Relaxed structures: Fm-3m NbC(100) on Fm-3m ZrN(100)

1 cell of NbC(100) on 1 of ZrN(100), with [01-1] along [011]; the film is strained by +2.4% and +2.4% in the plane and −0.6% along its normal. The learned potential PET-MAD placed the film on the substrate, for up to three pairs of terminations. DFT then relaxed up to 6 Å on each side of the interface, with the rest of the substrate held and the rest of the film rigid, and the same atoms of each slab alone.

The strained slab of Fm-3m NbC(100) alone (6 C and 6 Nb atoms), relaxed in r2SCAN+rVV10:
12
Lattice="3.2387 0 0 0 3.2387 0 0 0 25.6" pbc="T T F"
C 3.234 3.231 7.247
Nb 1.615 1.612 7.415
C 1.615 1.612 9.466
Nb 3.234 3.231 9.532
Nb 1.615 1.611 11.671
C 3.234 3.231 11.714
C 1.615 1.611 13.914
Nb 3.234 3.231 13.914
Nb 1.618 1.613 16.102
C 3.237 3.231 16.161
Nb 3.238 3.234 18.205
C 1.62 1.611 18.404
